Relaxed structures: Fm-3m Th(111) on Pm-3m ThTe(111)

7 cells of Th(111) on 3 of ThTe(111), with [12-3] along [1-21]; the film is strained by +0.4% and +0.4% in the plane and +0.7% along its normal. The learned potential PET-MAD placed the film on the substrate, for up to three pairs of terminations. DFT then relaxed up to 6 Å on each side of the interface, with the rest of the substrate held and the rest of the film rigid, and the same atoms of each slab alone.

The interface (18 Te and 46 Th atoms), relaxed in r2SCAN+rVV10:
64
Lattice="0 9.4354 0 -8.1713 -4.7177 0 0 0 36" pbc="T T F"
Te -2.733 -1.567 6.519
Te -5.456 3.151 6.519
Te -0.009 3.151 6.519
Th -5.458 -3.144 7.643
Th -2.734 1.574 7.643
Th -0.01 6.291 7.643
Te -5.455 0.002 8.777
Te -0.007 0.002 8.777
Te -2.731 4.72 8.777
Th -2.732 -1.573 9.79
Th -5.456 3.145 9.79
Th -0.008 3.145 9.79
Te -5.45 -3.144 10.899
Te -2.726 1.574 10.899
Te -0.002 6.292 10.899
Th -5.447 0 12.015
Th 0 0 12.015
Th -2.724 4.718 12.015
Te -2.724 -1.573 13.127
Te -5.447 3.145 13.127
Te 0 3.145 13.127
Th -5.465 -3.139 14.297
Th -2.722 1.591 14.265
Th -0.002 6.289 14.277
Te -5.444 0.006 15.323
Te -0.019 0.005 15.306
Te -2.731 4.723 15.264
Th -2.78 7.827 16.435
Th -5.452 3.216 16.491
Th -8.155 -1.571 16.551
Te -8.102 1.536 17.55
Te -2.692 1.682 17.552
Te -5.587 -3.18 17.998
Th -2.678 4.831 18.495
Th -0.27 -0.155 18.555
Th -5.294 0.167 18.582
Th -7.287 -2.272 20.924
Th -2.608 2.7 20.938
Th -5.908 3.724 20.91
Th -0.163 5.774 20.936
Th -3.619 6.604 21.005
Th -1.3 -0.355 21.485
Th -4.982 0.281 21.635
Th -5.675 5.71 23.874
Th -2.183 5.022 23.991
Th -6.939 -0.386 24.123
Th -0.997 1.678 24.076
Th -4.479 2.402 24.108
Th -7.974 2.968 24.062
Th -3.37 -1.087 24.231
Th -5.34 -1.744 26.929
Th -3.006 0.952 26.929
Th -6.508 1.626 26.929
Th -0.671 3.648 26.929
Th -4.173 4.322 26.929
Th -7.675 4.995 26.929
Th -1.838 7.017 26.929
Th -7.284 -2.381 29.683
Th -1.448 -0.359 29.683
Th -4.95 0.315 29.683
Th -2.615 3.01 29.683
Th -6.117 3.684 29.683
Th -0.28 5.706 29.683
Th -3.782 6.38 29.683

The slab of Pm-3m ThTe(111) alone (18 Te and 18 Th atoms), relaxed in r2SCAN+rVV10:
36
Lattice="0 9.4354 0 -8.1713 -4.7177 0 0 0 26.88" pbc="T T F"
Te -2.733 -1.567 6.861
Te -5.456 3.151 6.861
Te -0.009 3.151 6.861
Th -5.458 -3.144 7.986
Th -2.734 1.574 7.986
Th -0.01 6.291 7.986
Te -5.455 0.002 9.119
Te -0.007 0.002 9.119
Te -2.731 4.72 9.119
Th -2.732 -1.573 10.132
Th -5.456 3.145 10.132
Th -0.008 3.145 10.132
Te -5.45 -3.144 11.241
Te -2.726 1.574 11.241
Te -0.002 6.292 11.241
Th -5.447 0 12.357
Th 0 0 12.357
Th -2.724 4.718 12.357
Te -2.724 -1.573 13.47
Te -5.447 3.145 13.47
Te 0 3.145 13.47
Th -2.702 1.607 14.654
Th -5.44 6.285 14.667
Th -0.018 6.253 14.654
Te -5.435 -0.034 15.578
Te -8.137 4.724 15.579
Te -2.766 4.742 15.832
Th -5.415 3.055 16.745
Th -2.63 7.878 16.745
Th -8.046 -1.646 16.852
Te -8.066 1.528 17.99
Te -2.634 1.502 17.99
Th -4.862 5.951 18.403
Th -5.289 -0.223 18.676
Th -7.904 4.688 18.677
Te -7.265 -2.098 20.147

The strained slab of Fm-3m Th(111) alone (28 Th atoms), relaxed in r2SCAN+rVV10:
28
Lattice="0 9.4354 0 -8.1713 -4.7177 0 0 0 21.6" pbc="T T F"
Th -7.13 -2.41 6.568
Th -1.293 -0.389 6.568
Th -4.795 0.285 6.568
Th -2.461 2.981 6.568
Th -5.963 3.655 6.568
Th -0.126 5.677 6.568
Th -3.628 6.351 6.568
Th -3.263 -1.078 9.392
Th -6.765 -0.404 9.392
Th -0.929 1.618 9.392
Th -4.431 2.292 9.392
Th -7.933 2.966 9.392
Th -2.096 4.988 9.392
Th -5.598 5.662 9.392
Th -5.198 -1.766 12.231
Th -2.864 0.93 12.231
Th -6.365 1.603 12.231
Th -0.529 3.625 12.231
Th -4.031 4.299 12.231
Th -7.533 4.973 12.231
Th -1.696 6.995 12.231
Th -7.142 -2.404 14.985
Th -1.306 -0.382 14.985
Th -4.808 0.292 14.985
Th -2.473 2.988 14.985
Th -5.975 3.662 14.985
Th -0.138 5.684 14.985
Th -3.64 6.358 14.985

The interface (18 Te and 46 Th atoms), relaxed in r2SCAN+rVV10:
64
Lattice="0 9.4354 0 -8.1713 -4.7177 0 0 0 35.84" pbc="T T F"
Th -5.454 0 6.601
Th -0.006 0 6.601
Th -2.73 4.717 6.601
Te -2.729 -1.573 7.199
Te -5.453 3.145 7.199
Te -0.005 3.145 7.199
Th -5.453 -3.14 8.531
Th -2.729 1.577 8.531
Th -0.005 6.295 8.531
Te -5.452 0.003 9.67
Te -0.005 0.003 9.67
Te -2.728 4.72 9.67
Th -2.729 -1.573 10.664
Th -5.453 3.144 10.664
Th -0.005 3.144 10.664
Te -5.447 -3.145 11.81
Te -2.724 1.573 11.81
Te 0 6.29 11.81
Th -5.447 0 12.922
Th 0 0 12.922
Th -2.724 4.718 12.922
Te -8.166 -1.576 14.017
Te -2.723 -1.565 14.016
Te -5.458 3.141 14.015
Th -2.745 1.589 15.154
Th -5.426 6.293 15.151
Th -0.01 6.267 15.153
Te -2.721 4.711 16.134
Te -8.17 -4.718 16.166
Te -5.449 -0.006 16.242
Th -8.076 -1.718 17.465
Th -2.647 -1.407 17.475
Th -5.615 3.138 17.467
Te -2.864 1.783 18.34
Te -0.119 6.062 18.338
Te -5.182 6.285 18.328
Th -5.419 0.041 20.296
Th -4.319 3.576 20.823
Th -0.895 3.916 20.779
Th -2.926 6.726 20.783
Th -7.665 2.873 20.94
Th -6.757 -3.31 20.958
Th -1.853 0.537 20.977
Th -5.044 -2 23.595
Th -7.354 0.633 23.584
Th -3.929 1.314 23.633
Th -2.721 4.704 23.653
Th -0.422 2.013 23.831
Th -6.203 4.056 23.839
Th -1.541 8.048 23.829
Th -6.985 -1.365 26.556
Th -3.483 -0.691 26.556
Th -5.818 2.005 26.556
Th -2.316 2.679 26.556
Th -8.153 4.701 26.556
Th -4.651 5.375 26.556
Th -1.149 6.049 26.556
Th -6.629 -3.37 29.309
Th -5.461 0 29.309
Th -1.959 0.674 29.309
Th -7.796 2.696 29.309
Th -4.294 3.37 29.309
Th -0.792 4.044 29.309
Th -3.127 6.74 29.309

The slab of Pm-3m ThTe(111) alone (18 Te and 18 Th atoms), relaxed in r2SCAN+rVV10:
36
Lattice="0 9.4354 0 -8.1713 -4.7177 0 0 0 25.6" pbc="T T F"
Th -5.454 0 6.899
Th -0.006 0 6.899
Th -2.73 4.717 6.899
Te -2.729 -1.573 7.497
Te -5.453 3.145 7.497
Te -0.005 3.145 7.497
Th -5.453 -3.14 8.829
Th -2.729 1.577 8.829
Th -0.005 6.295 8.829
Te -5.452 0.003 9.968
Te -0.005 0.003 9.968
Te -2.728 4.72 9.968
Th -2.729 -1.573 10.962
Th -5.453 3.144 10.962
Th -0.005 3.144 10.962
Te -5.447 -3.145 12.108
Te -2.724 1.573 12.108
Te 0 6.29 12.108
Th -5.447 0 13.22
Th 0 0 13.22
Th -2.724 4.718 13.22
Te -2.724 -1.573 14.338
Te -5.448 3.145 14.338
Te 0 3.145 14.338
Th -5.448 -3.145 15.461
Th -2.724 1.573 15.461
Th -0.001 6.29 15.461
Te -5.446 -0.001 16.467
Te -8.17 4.717 16.467
Te -2.723 4.717 16.467
Th -8.168 -1.573 17.613
Th -5.444 3.145 17.613
Th -2.72 7.862 17.613
Te -5.448 -3.145 18.712
Te -2.724 1.573 18.712
Te 0 6.29 18.712
